Relaxed structures: R-3c Ga2O3(10-11) on Pca21 Bi2MoO6(110)

4 cells of Ga2O3(10-11) on 1 of Bi2MoO6(110), with [1-10-1] along [001]; the film is strained by +4.8% and −4.8% in the plane and +0.4% along its normal. The learned potential PET-MAD placed the film on the substrate, for up to three pairs of terminations. DFT then relaxed up to 6 Å on each side of the interface, with the rest of the substrate held and the rest of the film rigid, and the same atoms of each slab alone.

The interface (32 Bi, 72 Ga, 16 Mo and 204 O atoms), relaxed in r2SCAN+rVV10:
324
Lattice="5.4732 0 0 0 17.0845 0 0 0 53.76" pbc="T T F"
O 1.805 2.873 6.781
O 1.333 10.657 7.053
O 4.07 1.402 7.289
Bi 0.335 16.858 7.389
Bi 0.067 8.243 7.585
O 3.534 12.231 7.699
Mo 2.729 2.27 8.079
O 3.454 9.214 8.111
O 1.478 6.676 8.245
Mo 2.614 10.861 8.204
O 4.325 6.662 8.347
O 1.589 15.297 8.293
O 4.453 15.603 8.354
O 1.447 1.08 8.819
O 3.134 3.727 9.022
Bi 0.144 13.782 9.022
Bi 0.145 5.052 9.127
O 0.622 8.838 9.563
O 1.664 11.3 9.704
Bi 2.816 7.371 9.764
O 4.088 1.37 9.908
O 4.311 10.909 9.965
Bi 2.829 15.921 10.009
O 0.656 3.071 10.741
O 4.313 14.228 10.731
O 0.536 16.68 10.725
O 1.565 5.706 10.754
O 4.324 5.653 10.849
O 1.555 14.162 10.778
Mo 0.053 1.351 10.907
Mo 0.134 10.173 10.85
Bi 2.773 4.098 11.594
O 2.004 9.34 11.836
Bi 2.791 12.569 11.813
O 0.561 11.595 11.911
O 2.045 1.321 11.998
O 4.746 9.188 12.061
Bi 0.076 15.032 12.446
O 4.786 1.287 12.516
Bi 0.018 6.427 12.645
O 3.339 16.048 12.571
O 3.249 7.316 13.219
Mo 2.839 0.559 13.38
O 1.545 4.821 13.373
Mo 2.839 9.119 13.386
O 4.35 13.405 13.399
O 4.282 4.788 13.469
O 1.613 13.38 13.474
O 3.339 10.878 13.712
Bi 0.076 11.761 14.229
O 3.249 2.093 14.341
O 1.467 17.037 14.315
Bi 0.018 3.148 14.425
O 1.467 9.033 14.497
Bi 2.755 5.623 15.023
O 4.203 16.822 14.951
O 0.512 6.678 15.107
O 4.203 8.818 15.133
Bi 2.813 14.094 15.219
O 0.602 14.977 15.736
O 1.545 3.982 15.979
O 1.613 12.45 16.049
O 4.35 12.475 15.974
O 4.282 3.95 16.075
Mo 0.102 8.211 16.068
Mo 0.102 16.736 16.062
O 0.512 1.454 16.229
Bi 2.755 2.344 16.803
O 0.602 9.807 16.877
O 2.032 7.604 17.006
Bi 2.813 10.823 17.002
O 2.032 16.649 17.176
O 4.769 7.452 17.458
Bi 0.076 13.278 17.632
O 4.769 16.496 17.628
Bi 0.018 4.673 17.831
O 3.339 14.294 17.756
O 3.249 5.562 18.404
O 1.545 3.067 18.559
Mo 2.839 7.365 18.571
O 4.35 11.651 18.585
Mo 2.839 15.89 18.565
O 4.282 3.034 18.655
O 1.613 11.626 18.659
O 3.339 9.124 18.897
Bi 0.076 10.007 19.415
O 3.249 0.339 19.527
O 1.467 15.283 19.501
Bi 0.018 1.394 19.611
O 1.467 7.279 19.683
O 4.203 15.068 20.137
Bi 2.755 3.869 20.208
O 0.512 4.924 20.292
O 4.203 7.063 20.318
Bi 2.813 12.34 20.405
O 0.602 13.223 20.922
O 1.545 2.228 21.165
O 1.613 10.696 21.234
O 4.35 10.721 21.16
Mo 0.102 14.982 21.248
O 4.282 2.196 21.26
Mo 0.102 6.457 21.254
O 0.512 16.785 21.415
Bi 2.663 0.566 22.014
O 0.625 8.059 22.03
O 2.034 5.815 22.16
Bi 2.732 9.064 22.188
O 2.06 14.879 22.252
O 4.779 5.735 22.653
Bi 0.052 11.547 22.805
O 4.804 14.715 22.805
Bi 5.436 2.936 22.964
O 3.327 12.529 23.079
O 3.313 3.792 23.607
O 1.451 1.302 23.749
Mo 2.795 14.179 23.718
Mo 2.778 5.546 23.754
O 1.514 9.9 23.782
O 4.296 9.955 23.834
O 4.302 1.333 23.923
O 3.231 7.306 24.2
O 3.224 15.8 24.524
Bi 0.011 8.314 24.639
O 1.438 13.758 24.686
O 1.419 5.418 24.803
Bi 0.014 16.794 24.754
Bi 2.781 1.954 25.554
Bi 2.784 10.562 25.568
O 4.16 13.541 25.633
O 4.143 5.23 25.75
O 0.505 3.233 26.229
O 1.473 8.921 26.228
O 1.519 0.275 26.26
O 4.15 8.943 26.375
O 0.61 11.743 26.391
O 4.212 0.363 26.477
Bi 2.757 7.354 26.776
Bi 2.844 15.832 26.851
Mo 5.073 4.452 27.041
Mo 5.074 12.961 27.044
O 3.434 3.455 27.524
O 3.44 11.956 27.544
O 0.562 14.517 27.535
O 0.642 5.934 27.586
O 2.195 8.033 28.803
O 2.166 16.597 28.833
O 5.241 3.928 28.99
O 5.208 12.507 29.016
Ga 3.659 2.79 29.247
Ga 0.76 6.87 29.284
Ga 3.648 11.329 29.272
Ga 0.737 15.426 29.274
O 1.81 2.189 29.632
O 4.368 6.569 29.56
O 1.795 10.735 29.639
O 4.351 15.131 29.565
Ga 3.58 8.219 30.036
Ga 3.56 16.777 30.052
O 4.407 1.335 30.166
Ga 1.18 3.87 30.17
O 4.406 9.869 30.166
Ga 1.163 12.419 30.173
O 1.67 5.645 30.379
O 1.663 14.193 30.354
O 3.315 3.799 30.897
O 0.577 8.019 30.906
O 3.298 12.338 30.914
O 0.555 16.559 30.919
Ga 0.872 1.292 31.054
Ga 3.631 5.642 31.107
Ga 0.868 9.839 31.065
Ga 3.621 14.186 31.102
O 0.372 3.142 31.718
O 3.113 7.466 31.708
O 0.362 11.687 31.722
O 3.102 16.007 31.717
Ga 3.877 2.537 32.19
Ga 1.151 6.796 32.188
Ga 3.873 11.08 32.201
Ga 1.143 15.342 32.191
O 2.301 1.391 32.429
O 5.029 5.658 32.439
O 2.3 9.932 32.436
O 5.023 14.198 32.436
O 4.912 1.063 32.919
O 4.915 9.6 32.916
O 2.181 5.331 32.956
O 2.174 13.874 32.954
Ga 0.633 4.229 33.303
Ga 3.377 8.51 33.302
Ga 0.629 12.773 33.305
Ga 3.377 17.056 33.304
O 4.049 3.523 33.787
O 1.308 7.795 33.788
O 4.049 12.066 33.792
O 1.307 16.338 33.792
Ga 0.915 1.14 34.159
Ga 3.655 5.411 34.178
Ga 0.918 9.681 34.16
Ga 3.65 13.956 34.176
O 1.239 2.964 34.553
O 3.975 7.236 34.553
O 1.239 11.507 34.553
O 3.975 15.778 34.553
O 2.881 0.99 34.992
O 0.144 5.262 34.992
O 2.881 9.533 34.992
O 0.144 13.804 34.992
Ga 3.2 2.818 35.37
Ga 0.464 7.089 35.37
Ga 3.2 11.36 35.37
Ga 0.464 15.631 35.37
O 0.1 0.461 35.788
O 2.837 4.732 35.788
O 0.1 9.004 35.788
O 2.837 13.275 35.788
Ga 0.806 4.035 36.262
Ga 3.542 8.306 36.262
Ga 0.806 12.577 36.262
Ga 3.542 16.848 36.262
O 4.706 2.901 36.621
O 1.97 7.172 36.621
O 4.706 11.443 36.621
O 1.97 15.714 36.621
O 1.937 2.589 37.05
O 4.673 6.86 37.05
O 1.937 11.132 37.05
O 4.673 15.403 37.05
Ga 0.362 1.455 37.41
Ga 3.099 5.726 37.41
Ga 0.362 9.997 37.41
Ga 3.099 14.268 37.41
O 3.808 0.759 37.883
O 1.071 5.03 37.883
O 3.808 9.302 37.883
O 1.071 13.573 37.883
Ga 3.44 2.673 38.301
Ga 0.703 6.944 38.301
Ga 3.44 11.215 38.301
Ga 0.703 15.486 38.301
O 1.025 0.228 38.678
O 3.762 4.499 38.678
O 1.025 8.77 38.678
O 3.762 13.041 38.678
O 5.404 2.525 39.117
O 2.668 6.796 39.117
O 5.404 11.067 39.117
O 2.668 15.338 39.117
Ga 2.987 0.082 39.495
Ga 0.25 4.353 39.495
Ga 2.987 8.624 39.495
Ga 0.25 12.895 39.495
O 2.623 1.996 39.913
O 5.36 6.267 39.913
O 2.623 10.538 39.913
O 5.36 14.809 39.913
Ga 0.592 1.298 40.387
Ga 3.329 5.569 40.387
Ga 0.592 9.841 40.387
Ga 3.329 14.112 40.387
O 4.493 0.165 40.746
O 1.756 4.436 40.746
O 4.493 8.707 40.746
O 1.756 12.978 40.746
O 4.46 4.124 41.175
O 1.723 8.395 41.175
O 4.46 12.666 41.175
O 1.723 16.937 41.175
Ga 2.886 2.99 41.534
Ga 0.149 7.261 41.534
Ga 2.886 11.532 41.534
Ga 0.149 15.803 41.534
O 0.839 2.304 41.959
O 3.575 6.575 41.959
O 0.839 10.847 41.959
O 3.575 15.118 41.959
Ga 0.446 4.199 42.456
Ga 3.182 8.47 42.456
Ga 0.446 12.741 42.456
Ga 3.182 17.012 42.456
O 3.498 1.744 42.816
O 0.762 6.016 42.816
O 3.498 10.287 42.816
O 0.762 14.558 42.816
O 2.353 4.036 43.288
O 5.09 8.307 43.288
O 2.353 12.579 43.288
O 5.09 16.85 43.288
Ga 5.445 1.61 43.471
Ga 2.708 5.881 43.471
Ga 5.445 10.152 43.471
Ga 2.708 14.423 43.471
O 5.022 3.442 44.003
O 2.285 7.714 44.003
O 5.022 11.985 44.003
O 2.285 16.256 44.003
Ga 2.912 2.797 44.654
Ga 0.175 7.068 44.654
Ga 2.912 11.339 44.654
Ga 0.175 15.61 44.654
O 1.373 1.67 44.773
O 4.11 5.941 44.773
O 1.373 10.212 44.773
O 4.11 14.483 44.773
O 3.833 1.308 45.509
O 1.097 5.58 45.509
O 3.833 9.851 45.509
O 1.097 14.122 45.509
Ga 5.247 4.226 45.721
Ga 2.51 8.497 45.721
Ga 5.247 12.768 45.721
Ga 2.51 17.04 45.721
O 3.36 3.956 46.163
O 0.623 8.227 46.163
O 3.36 12.498 46.163
O 0.623 16.769 46.163
Ga 0.065 1.424 46.302
Ga 2.801 5.695 46.302
Ga 0.065 9.966 46.302
Ga 2.801 14.237 46.302
O 0.396 3.034 46.972
O 3.132 7.306 46.972
O 0.396 11.577 46.972
O 3.132 15.848 46.972

The strained slab of R-3c Ga2O3(10-11) alone (72 Ga and 108 O atoms), relaxed in r2SCAN+rVV10:
180
Lattice="5.4732 0 0 0 17.0845 0 0 0 32" pbc="T T F"
O 4.8 3.796 6.883
O 2.063 8.068 6.883
O 4.8 12.339 6.883
O 2.063 16.61 6.883
Ga 3.519 2.767 7.596
Ga 0.782 7.038 7.596
Ga 3.519 11.309 7.596
Ga 0.782 15.581 7.596
O 1.71 2.313 7.681
O 4.447 6.584 7.682
O 1.71 10.855 7.682
O 4.447 15.126 7.681
Ga 0.731 3.889 8.027
Ga 3.467 8.16 8.028
Ga 0.731 12.432 8.027
Ga 3.467 16.703 8.027
O 4.332 1.238 8.306
O 1.595 5.51 8.306
O 4.332 9.78 8.306
O 1.595 14.052 8.306
Ga 0.866 1.343 9.216
O 3.316 3.785 9.189
Ga 3.603 5.614 9.216
O 0.578 8.057 9.189
Ga 0.866 9.886 9.216
O 3.316 12.327 9.189
Ga 3.603 14.156 9.216
O 0.579 16.599 9.189
O 0.339 3.135 9.795
O 3.076 7.405 9.795
O 0.339 11.677 9.794
O 3.076 15.947 9.795
Ga 3.87 2.534 10.422
Ga 1.133 6.805 10.422
Ga 3.87 11.076 10.422
Ga 1.133 15.348 10.422
O 2.296 1.384 10.577
O 5.032 5.655 10.577
O 2.296 9.926 10.577
O 5.033 14.197 10.577
O 4.905 1.066 11.102
O 2.168 5.338 11.102
O 4.905 9.608 11.102
O 2.168 13.88 11.102
Ga 0.638 4.217 11.407
Ga 3.375 8.488 11.407
Ga 0.638 12.759 11.407
Ga 3.375 17.03 11.407
O 4.065 3.539 11.974
O 1.328 7.81 11.974
O 4.065 12.081 11.974
O 1.328 16.352 11.974
Ga 0.924 1.148 12.332
Ga 3.661 5.419 12.332
Ga 0.924 9.691 12.332
Ga 3.661 13.962 12.332
O 1.227 2.979 12.703
O 3.963 7.25 12.703
O 1.227 11.522 12.703
O 3.963 15.793 12.703
O 2.869 1.005 13.141
O 0.132 5.277 13.141
O 2.869 9.548 13.141
O 0.132 13.819 13.141
Ga 3.188 2.833 13.519
Ga 0.452 7.104 13.519
Ga 3.188 11.375 13.519
Ga 0.452 15.646 13.519
O 0.088 0.476 13.937
O 2.825 4.747 13.937
O 0.088 9.019 13.937
O 2.825 13.29 13.937
Ga 0.794 4.05 14.412
Ga 3.53 8.321 14.412
Ga 0.794 12.592 14.412
Ga 3.53 16.863 14.412
O 4.694 2.916 14.771
O 1.958 7.187 14.771
O 4.694 11.458 14.771
O 1.958 15.729 14.771
O 1.925 2.604 15.2
O 4.661 6.875 15.2
O 1.925 11.146 15.2
O 4.661 15.418 15.2
Ga 0.351 1.47 15.559
Ga 3.087 5.741 15.559
Ga 0.351 10.012 15.559
Ga 3.087 14.283 15.559
O 3.796 0.774 16.032
O 1.059 5.045 16.032
O 3.796 9.316 16.032
O 1.059 13.588 16.032
Ga 3.428 2.688 16.451
Ga 0.691 6.959 16.451
Ga 3.428 11.23 16.451
Ga 0.691 15.501 16.451
O 1.013 0.243 16.828
O 3.75 4.514 16.828
O 1.013 8.785 16.828
O 3.75 13.056 16.828
O 5.392 2.54 17.266
O 2.656 6.811 17.266
O 5.392 11.082 17.266
O 2.656 15.353 17.266
Ga 2.975 0.097 17.644
Ga 0.238 4.368 17.644
Ga 2.975 8.639 17.644
Ga 0.238 12.91 17.644
O 2.611 2.011 18.062
O 5.348 6.282 18.062
O 2.611 10.553 18.062
O 5.348 14.825 18.062
Ga 0.58 1.313 18.536
Ga 3.317 5.584 18.536
Ga 0.58 9.856 18.536
Ga 3.317 14.127 18.536
O 4.481 0.18 18.895
O 1.745 4.451 18.895
O 4.481 8.722 18.895
O 1.745 12.993 18.895
O 4.448 4.139 19.325
O 1.711 8.41 19.325
O 4.448 12.681 19.325
O 1.711 16.952 19.325
Ga 2.874 3.005 19.684
Ga 0.137 7.276 19.684
Ga 2.874 11.547 19.684
Ga 0.137 15.818 19.684
O 0.827 2.319 20.108
O 3.564 6.59 20.108
O 0.827 10.861 20.108
O 3.564 15.133 20.108
Ga 0.434 4.214 20.606
Ga 3.17 8.485 20.606
Ga 0.434 12.756 20.606
Ga 3.17 17.027 20.606
O 3.486 1.759 20.966
O 0.75 6.03 20.966
O 3.486 10.302 20.966
O 0.75 14.573 20.966
O 2.342 4.051 21.438
O 5.078 8.322 21.438
O 2.342 12.594 21.438
O 5.078 16.865 21.438
Ga 5.433 1.625 21.621
Ga 2.696 5.896 21.621
Ga 5.433 10.167 21.621
Ga 2.696 14.438 21.621
O 5.01 3.457 22.152
O 2.273 7.729 22.152
O 5.01 12 22.152
O 2.273 16.271 22.152
Ga 2.9 2.812 22.803
Ga 0.164 7.083 22.803
Ga 2.9 11.354 22.803
Ga 0.164 15.625 22.803
O 1.361 1.685 22.922
O 4.098 5.956 22.922
O 1.361 10.227 22.922
O 4.098 14.498 22.922
O 3.821 1.323 23.658
O 1.085 5.595 23.658
O 3.821 9.866 23.658
O 1.085 14.137 23.658
Ga 5.235 4.241 23.87
Ga 2.498 8.512 23.87
Ga 5.235 12.783 23.87
Ga 2.498 17.055 23.87
O 3.348 3.97 24.312
O 0.611 8.242 24.312
O 3.348 12.513 24.312
O 0.611 16.784 24.312
Ga 0.053 1.439 24.451
Ga 2.789 5.71 24.451
Ga 0.053 9.981 24.451
Ga 2.789 14.252 24.451
O 0.384 3.049 25.121
O 3.12 7.321 25.121
O 0.384 11.592 25.121
O 3.12 15.863 25.121

The interface (32 Bi, 72 Ga, 16 Mo and 204 O atoms), relaxed in r2SCAN+rVV10:
324
Lattice="5.4732 0 0 0 17.0845 0 0 0 53.76" pbc="T T F"
O 0.697 9.064 6.772
O 3.95 1.252 7.113
O 3.897 10.589 7.28
Bi 2.597 7.65 7.363
Bi 2.861 15.904 7.432
O 0.594 2.971 7.582
O 0.784 16.944 7.819
O 1.363 6.086 8.008
Mo 5.331 9.983 8.037
Mo 5.38 1.454 8.081
O 4.263 14.313 8.07
O 3.959 6.139 8.231
O 1.613 14.321 8.161
Bi 2.696 4.416 8.743
O 0.618 11.402 8.832
Bi 2.899 12.709 8.939
O 1.978 8.911 9.029
O 4.657 8.853 9.281
O 1.846 1.679 9.501
O 3.302 16.394 9.473
Bi 0.114 15.009 9.609
O 4.658 1.554 9.746
Bi 5.405 6.489 9.828
O 1.545 4.79 10.527
Mo 2.803 0.761 10.618
O 4.232 4.694 10.555
Mo 2.844 9.025 10.649
O 4.356 13.387 10.61
O 3.235 7.248 10.672
O 3.429 10.749 10.722
O 1.617 13.361 10.697
Bi 0.113 11.794 11.459
Bi 5.464 3.138 11.633
O 1.579 17.007 11.579
O 3.255 2.133 11.738
O 1.462 9.11 11.738
O 4.285 16.804 12.098
Bi 2.745 5.552 12.258
O 0.512 6.678 12.344
O 4.203 8.818 12.37
Bi 2.813 14.094 12.456
O 0.602 14.977 12.973
O 1.545 3.982 13.216
O 4.35 12.475 13.211
O 4.282 3.95 13.312
Mo 0.102 8.211 13.306
O 1.613 12.45 13.286
Mo 0.102 16.736 13.3
O 0.512 1.454 13.466
Bi 2.755 2.344 14.04
O 0.602 9.807 14.114
O 2.032 7.604 14.243
Bi 2.813 10.823 14.239
O 2.032 16.649 14.413
O 4.769 7.452 14.695
Bi 0.076 13.278 14.869
O 4.769 16.496 14.865
O 3.339 14.294 14.994
Bi 0.018 4.673 15.068
O 3.249 5.562 15.641
O 1.545 3.067 15.796
Mo 2.839 7.365 15.808
O 4.35 11.651 15.822
Mo 2.839 15.89 15.802
O 4.282 3.034 15.892
O 1.613 11.626 15.897
O 3.339 9.124 16.134
Bi 0.076 10.007 16.652
O 1.467 15.283 16.738
O 3.249 0.339 16.764
Bi 0.018 1.394 16.848
O 1.467 7.279 16.92
Bi 2.755 3.869 17.445
O 4.203 15.068 17.374
O 0.512 4.924 17.53
O 4.203 7.063 17.556
Bi 2.813 12.34 17.642
O 0.602 13.223 18.159
O 1.545 2.228 18.402
O 4.35 10.721 18.397
O 4.282 2.196 18.498
Mo 0.102 6.457 18.491
O 1.613 10.696 18.471
Mo 0.102 14.982 18.485
O 0.512 16.785 18.652
Bi 2.755 0.59 19.226
O 0.602 8.053 19.3
O 2.032 5.85 19.428
Bi 2.813 9.069 19.425
O 2.032 14.895 19.598
O 4.769 5.697 19.881
Bi 0.076 11.524 20.054
O 4.769 14.742 20.051
O 3.339 12.54 20.179
Bi 0.018 2.919 20.253
O 3.249 3.808 20.827
O 1.545 1.313 20.982
Mo 2.839 5.611 20.994
O 4.35 9.897 21.008
Mo 2.839 14.135 20.988
O 4.282 1.28 21.078
O 1.613 9.872 21.082
O 3.339 7.37 21.32
Bi 5.454 8.226 21.863
O 1.498 13.53 21.939
O 3.295 15.651 21.957
O 1.456 5.498 22.056
Bi 5.44 16.722 22.067
O 4.259 13.208 22.393
Bi 2.763 2.074 22.64
O 4.192 5.376 22.654
Bi 2.787 10.564 22.797
O 0.547 3.151 22.911
O 4.287 8.972 23.611
O 0.746 11.544 23.596
O 1.552 0.486 23.66
O 4.24 0.476 23.67
Mo 5.441 4.691 23.701
Mo 5.44 13.183 23.701
O 1.637 8.98 23.772
O 0.547 14.896 23.983
O 0.7 6.198 24.427
Bi 2.789 15.965 24.525
Bi 2.862 7.372 24.604
O 4.506 4.146 25.038
O 4.407 13.073 25.081
Bi 0.104 1.102 25.537
Bi 0.176 9.57 25.509
O 1.732 3.935 25.625
O 1.645 12.915 25.877
O 4.408 7.831 26.12
O 4.293 16.496 26.115
O 3.416 10.789 26.204
O 1.48 16.564 26.242
O 1.591 7.963 26.331
O 3.576 2.115 26.558
Bi 0.096 14.941 26.741
Bi 0.241 6.316 26.788
Mo 2.559 3.395 27.074
Mo 2.551 12.013 27.07
O 0.903 2.367 27.509
O 0.908 10.949 27.483
O 3.496 4.979 27.568
O 3.641 13.443 27.681
O 5.061 7.089 28.771
O 5.073 15.633 28.783
O 2.632 11.523 29.031
O 2.573 3.039 29.076
Ga 1.062 10.36 29.244
Ga 1.037 1.822 29.274
Ga 3.632 5.919 29.264
Ga 3.654 14.457 29.308
O 4.656 1.246 29.637
O 1.767 5.642 29.556
O 4.684 9.78 29.633
O 1.78 14.158 29.555
Ga 0.952 7.272 30.032
Ga 0.981 15.8 30.029
O 1.805 0.365 30.166
Ga 4.032 2.926 30.195
O 1.808 8.908 30.162
Ga 4.066 11.461 30.192
O 4.558 4.696 30.359
O 4.556 13.237 30.414
O 0.685 2.834 30.927
O 3.478 7.061 30.897
O 0.715 11.372 30.903
O 3.468 15.606 30.914
Ga 3.741 0.342 31.074
Ga 1.049 4.68 31.086
Ga 3.745 8.879 31.064
Ga 1.049 13.219 31.104
O 3.238 2.182 31.737
O 0.524 6.504 31.708
O 3.251 10.722 31.727
O 0.529 15.045 31.706
Ga 1.275 1.581 32.208
Ga 4.037 5.839 32.183
Ga 1.283 10.118 32.199
Ga 4.04 14.376 32.195
O 5.178 0.43 32.439
O 2.439 4.699 32.428
O 5.184 8.973 32.43
O 2.44 13.238 32.44
O 2.322 0.101 32.917
O 2.325 8.639 32.914
O 5.053 4.373 32.962
O 5.062 12.913 32.972
Ga 3.51 3.275 33.314
Ga 0.787 7.549 33.301
Ga 3.515 11.812 33.311
Ga 0.787 16.091 33.302
O 1.458 2.566 33.798
O 4.189 6.836 33.789
O 1.464 11.103 33.794
O 4.191 15.377 33.792
Ga 3.801 0.179 34.162
Ga 1.054 4.454 34.177
Ga 3.8 8.72 34.161
Ga 1.064 12.992 34.183
O 4.121 2.003 34.556
O 1.384 6.274 34.556
O 4.121 10.546 34.556
O 1.384 14.817 34.556
O 0.29 0.029 34.994
O 3.027 4.301 34.994
O 0.29 8.572 34.994
O 3.027 12.843 34.994
Ga 0.61 1.857 35.373
Ga 3.346 6.128 35.373
Ga 0.61 10.399 35.373
Ga 3.346 14.67 35.373
O 0.246 3.772 35.791
O 2.982 8.043 35.791
O 0.246 12.314 35.791
O 2.982 16.585 35.791
Ga 3.688 3.074 36.265
Ga 0.952 7.345 36.265
Ga 3.688 11.616 36.265
Ga 0.952 15.887 36.265
O 2.116 1.94 36.624
O 4.852 6.211 36.624
O 2.116 10.482 36.624
O 4.852 14.754 36.624
O 4.819 1.628 37.053
O 2.082 5.899 37.053
O 4.819 10.171 37.053
O 2.082 14.442 37.053
Ga 3.245 0.494 37.412
Ga 0.508 4.765 37.412
Ga 3.245 9.036 37.412
Ga 0.508 13.307 37.412
O 3.954 4.069 37.885
O 1.217 8.341 37.885
O 3.954 12.612 37.885
O 1.217 16.883 37.885
Ga 0.849 1.712 38.304
Ga 3.586 5.983 38.304
Ga 0.849 10.254 38.304
Ga 3.586 14.525 38.304
O 1.171 3.538 38.681
O 3.908 7.809 38.681
O 1.171 12.08 38.681
O 3.908 16.352 38.681
O 2.813 1.564 39.119
O 0.077 5.835 39.119
O 2.813 10.106 39.119
O 0.077 14.377 39.119
Ga 3.133 3.392 39.497
Ga 0.396 7.663 39.497
Ga 3.133 11.934 39.497
Ga 0.396 16.205 39.497
O 0.032 1.035 39.915
O 2.769 5.306 39.915
O 0.032 9.577 39.915
O 2.769 13.849 39.915
Ga 3.475 0.337 40.39
Ga 0.738 4.608 40.39
Ga 3.475 8.88 40.39
Ga 0.738 13.151 40.39
O 4.639 3.475 40.749
O 1.902 7.746 40.749
O 4.639 12.017 40.749
O 1.902 16.288 40.749
O 1.869 3.163 41.178
O 4.606 7.434 41.178
O 1.869 11.705 41.178
O 4.606 15.976 41.178
Ga 0.295 2.029 41.537
Ga 3.031 6.3 41.537
Ga 0.295 10.571 41.537
Ga 3.031 14.842 41.537
O 3.721 1.343 41.962
O 0.985 5.614 41.962
O 3.721 9.886 41.962
O 0.985 14.157 41.962
Ga 3.328 3.238 42.459
Ga 0.592 7.509 42.459
Ga 3.328 11.78 42.459
Ga 0.592 16.051 42.459
O 0.908 0.783 42.819
O 3.644 5.054 42.819
O 0.908 9.326 42.819
O 3.644 13.597 42.819
O 5.236 3.075 43.291
O 2.499 7.346 43.291
O 5.236 11.618 43.291
O 2.499 15.889 43.291
Ga 2.854 0.649 43.474
Ga 0.118 4.92 43.474
Ga 2.854 9.191 43.474
Ga 0.118 13.462 43.474
O 2.431 2.481 44.006
O 5.168 6.753 44.006
O 2.431 11.024 44.006
O 5.168 15.295 44.006
Ga 0.321 1.836 44.656
Ga 3.058 6.107 44.656
Ga 0.321 10.378 44.656
Ga 3.058 14.649 44.656
O 4.256 0.709 44.776
O 1.519 4.98 44.776
O 4.256 9.251 44.776
O 1.519 13.522 44.776
O 1.243 0.347 45.512
O 3.979 4.619 45.512
O 1.243 8.89 45.512
O 3.979 13.161 45.512
Ga 2.656 3.265 45.723
Ga 5.392 7.536 45.723
Ga 2.656 11.807 45.723
Ga 5.392 16.078 45.723
O 0.769 2.994 46.166
O 3.506 7.266 46.166
O 0.769 11.537 46.166
O 3.506 15.808 46.166
Ga 2.947 0.463 46.304
Ga 0.211 4.734 46.304
Ga 2.947 9.005 46.304
Ga 0.211 13.276 46.304
O 3.278 2.073 46.975
O 0.542 6.345 46.975
O 3.278 10.616 46.975
O 0.542 14.887 46.975
